Relaxed point defects in Ag2HgSiTe3Se (Cm)

Each is one defect in a periodic cell, named by the atoms that it adds and removes. Nearby atoms may have rearranged, and its site needn't be the most stable one. Unless it was free, the lattice is the bulk crystal's, which may come from another functional.

Cd in place of one Si atom (Ag12CdHg6Se6Si5Te18, charge -2), loosely relaxed in r2SCAN+rVV10:
48
Lattice="-8.8056 4.3507 6.0138 -4.5284 8.7014 -6.0828 -4.5284 -8.7014 -6.0828" pbc="T T T"
Si -7.022 4.352 -8.951
Hg -6.977 -0.011 -8.909
Se -8.943 4.345 -7.772
Te -9.396 -0.074 -7.463
Ag -13.234 1.773 -6.238
Ag -8.769 2.302 -6.165
Ag -8.753 6.365 -6.15
Ag -8.713 -2.395 -6.1
Te -11.102 2.302 -4.675
Te -11.105 6.439 -4.689
Te -15.481 1.975 -4.517
Te -6.667 2.021 -4.455
Te -15.525 6.738 -4.498
Te -6.605 6.694 -4.522
Te -6.624 -6.717 -4.438
Te -10.948 -2.355 -4.37
Te -6.645 -2 -4.367
Hg -11.749 8.649 -3.292
Hg -2.743 0.048 -3.237
Hg -11.693 0.095 -3.242
Hg -7.271 -4.374 -2.995
Hg -7.237 4.376 -2.998
Si -6.933 0.052 -2.881
Si -2.457 4.376 -2.875
Si -6.893 8.644 -2.934
Cd -11.452 4.378 -2.827
Se -8.853 8.555 -1.851
Se -8.869 0.104 -1.752
Se -4.391 4.352 -1.719
Te -13.774 -0.078 -1.374
Te -4.839 0.041 -1.395
Se -13.602 4.356 -1.392
Te -13.787 8.757 -1.4
Te -9.422 -4.402 -1.214
Te -9.197 4.381 -1.114
Ag -8.766 -1.904 -0.144
Ag -13.085 11.112 -0.058
Ag -13.124 -2.448 -0.038
Ag -8.576 1.966 0.045
Ag -13.197 2.24 -0.016
Ag -4.198 2.377 -0.048
Ag -13.168 6.457 0.008
Ag -8.518 6.793 0.047
Te -10.986 1.942 1.527
Te -10.94 6.816 1.504
Te -6.439 2.391 1.679
Si -6.822 4.357 3.202
Se -8.793 4.341 4.295

Cd in place of one Si atom (Ag12CdHg6Se6Si5Te18), relaxed in r2SCAN+rVV10:
48
Lattice="-8.8056 4.3507 6.0138 -4.5284 8.7014 -6.0828 -4.5284 -8.7014 -6.0828" pbc="T T T"
Hg -7.004 -0.007 -8.973
Si -6.998 4.353 -8.951
Se -8.92 4.358 -7.789
Te -9.369 -0.066 -7.457
Ag -13.204 1.815 -6.226
Ag -8.746 2.314 -6.185
Ag -8.711 6.383 -6.178
Ag -8.754 -2.395 -6.083
Te -11.066 2.317 -4.67
Te -11.056 6.405 -4.693
Te -15.483 1.959 -4.521
Te -6.645 2.025 -4.465
Te -15.499 6.739 -4.509
Te -6.576 6.706 -4.513
Te -6.596 -6.72 -4.435
Te -10.983 -2.374 -4.353
Te -6.672 -1.995 -4.352
Hg -11.77 0.101 -3.257
Hg -11.791 8.634 -3.322
Hg -2.811 0.037 -3.245
Hg -7.226 4.381 -3.053
Hg -7.29 -4.391 -3.025
Si -6.952 0.064 -2.864
Si -6.888 8.655 -2.91
Si -11.355 -4.348 -2.806
Cd -11.387 4.379 -2.785
Si -2.463 4.378 -2.841
Se -8.904 0.127 -1.754
Se -8.866 8.592 -1.838
Se -4.404 4.357 -1.699
Se -13.6 4.346 -1.463
Te -4.859 0.063 -1.36
Te -13.762 8.716 -1.375
Te -13.771 -0.017 -1.333
Te -9.378 -4.376 -1.173
Te -9.119 4.384 -1.108
Ag -13.099 -2.417 -0.058
Ag -8.71 -1.866 -0.136
Ag -13.073 11.093 -0.082
Ag -8.549 1.955 0.041
Ag -13.203 2.328 0.041
Ag -4.197 2.398 -0.016
Ag -13.119 6.382 -0.002
Ag -8.515 6.821 0.005
Te -10.961 1.964 1.535
Te -10.918 6.804 1.529
Te -6.439 2.407 1.701
Se -8.812 4.347 4.328

Cd in place of one Si atom (Ag12CdHg6Se6Si5Te18, charge -1, atomic moments summing to 0.7 μB), loosely relaxed in r2SCAN+rVV10:
48
Lattice="-8.8056 4.3507 6.0138 -4.5284 8.7014 -6.0828 -4.5284 -8.7014 -6.0828" pbc="T T T"
Si -7.026 4.347 -8.95
Hg -7.03 -0.018 -8.935
Se -8.947 4.348 -7.778
Te -9.411 -0.063 -7.435
Ag -13.234 1.783 -6.223
Ag -8.774 2.318 -6.161
Ag -8.748 6.367 -6.158
Ag -8.726 -2.393 -6.099
Te -11.099 2.296 -4.662
Te -11.095 6.425 -4.689
Te -15.495 1.966 -4.514
Te -15.527 6.73 -4.497
Te -6.605 6.693 -4.509
Te -6.624 -6.725 -4.437
Te -10.973 -2.373 -4.38
Te -6.661 -1.999 -4.36
Te -6.673 2.016 -4.448
Hg -11.798 8.643 -3.319
Hg -2.785 0.034 -3.234
Hg -11.725 0.072 -3.246
Hg -7.279 -4.387 -3.011
Hg -7.26 4.376 -3.025
Si -6.954 0.047 -2.865
Si -2.463 4.372 -2.857
Si -6.907 8.647 -2.918
Cd -11.443 4.379 -2.797
Se -8.88 8.574 -1.848
Se -8.901 0.102 -1.746
Se -4.401 4.357 -1.713
Te -13.773 -0.054 -1.357
Te -4.859 0.045 -1.372
Se -13.624 4.352 -1.417
Te -13.786 8.735 -1.394
Te -9.41 -4.399 -1.204
Te -9.176 4.385 -1.102
Ag -8.759 -1.901 -0.134
Ag -13.095 11.104 -0.067
Ag -13.128 -2.442 -0.049
Ag -8.575 1.957 0.038
Ag -13.205 2.276 0.01
Ag -4.198 2.39 -0.044
Ag -13.174 6.428 0.012
Ag -8.541 6.819 0.035
Te -10.98 1.945 1.533
Te -10.948 6.803 1.52
Te -6.446 2.386 1.679
Si -6.83 4.346 3.225
Se -8.806 4.338 4.303
